Relaxed point defects in Hf2Ta2ZnSn3Ni4 (P-42m)

Each is one defect in a periodic cell, named by the atoms that it adds and removes. Nearby atoms may have rearranged, and its site needn't be the most stable one. Unless it was free, the lattice is the bulk crystal's, which may come from another functional.

One Ni vacancy (Hf12Ni23Sn18Ta12Zn6), relaxed in r2SCAN:
71
Lattice="-5.956 -5.956 5.946 -5.956 5.956 5.946 5.956 0 -23.784" pbc="T T T"
Sn 0.001 -2.969 -17.827
Sn 2.981 -0.026 -17.843
Sn 0.002 3.005 -17.837
Ni -1.493 -1.484 -16.292
Ni 1.492 1.485 -16.301
Ni -1.475 4.481 -16.29
Sn -2.971 -2.975 -14.864
Ta 0.027 -3.018 -14.911
Ta -2.976 0.001 -14.864
Zn 0.001 -0.01 -14.87
Ta 2.98 -0.012 -14.869
Ta 0.004 2.969 -14.867
Sn -2.97 2.986 -14.848
Ni -1.483 -4.47 -13.44
Ni 1.485 -1.501 -13.443
Ni -1.488 1.486 -13.434
Hf -2.973 -2.992 -11.894
Sn 0.004 -2.985 -11.908
Sn -2.971 -0.005 -11.881
Hf 0.005 -0.008 -11.9
Sn -0.024 2.976 -11.898
Hf -5.892 0.064 -11.817
Hf -3.042 2.91 -11.848
Ni -1.483 -1.501 -10.35
Ni -1.503 4.448 -10.351
Ta -3.016 0.023 -8.966
Sn -3.025 2.926 -8.953
Sn -2.978 -2.976 -8.921
Zn -5.926 0.026 -8.92
Zn -0.01 -0.003 -8.924
Ta -0.011 2.979 -8.922
Ni -1.492 -4.47 -7.49
Ni -4.469 -1.487 -7.493
Ni -1.496 1.48 -7.495
Sn -2.981 -0.002 -5.962
Hf -2.976 2.975 -5.957
Sn -2.978 5.953 -5.951
Hf -2.989 -2.978 -5.947
Hf -5.958 -0.006 -5.934
Hf -0.004 0.002 -5.94
Ni -4.474 -4.467 -4.408
Ni -1.491 -1.487 -4.406
Ni -4.465 1.485 -4.409
Sn -2.982 -2.978 -2.972
Zn -5.959 -0.007 -2.974
Ta -2.975 0.001 -2.973
Zn 0.001 0.001 -2.95
Ta -5.956 2.973 -2.978
Sn -2.976 2.975 -2.976
Ni -4.464 -1.488 -1.538
Ni -1.482 1.486 -1.534
Ni -4.468 4.469 -1.543
Sn -5.956 -2.979 -0.003
Hf -2.975 -2.972 0.011
Hf -5.949 0 0
Sn -2.952 0.002 -0.001
Sn -5.96 2.979 -0.002
Hf -2.979 2.982 -0.002
Ni -4.466 -4.461 1.548
Ni -7.445 -1.489 1.537
Ni -4.463 1.491 1.54
Ta -5.955 -2.972 2.975
Ta -8.936 0.001 2.973
Zn -5.957 0.003 2.973
Ta -2.984 0.004 2.971
Ta -5.953 2.982 2.976
Ni -4.467 -1.489 4.406
Ni -7.444 1.497 4.408
Ni -4.468 4.47 4.412
Sn -8.936 0.005 5.947
Hf -5.957 0.012 5.941
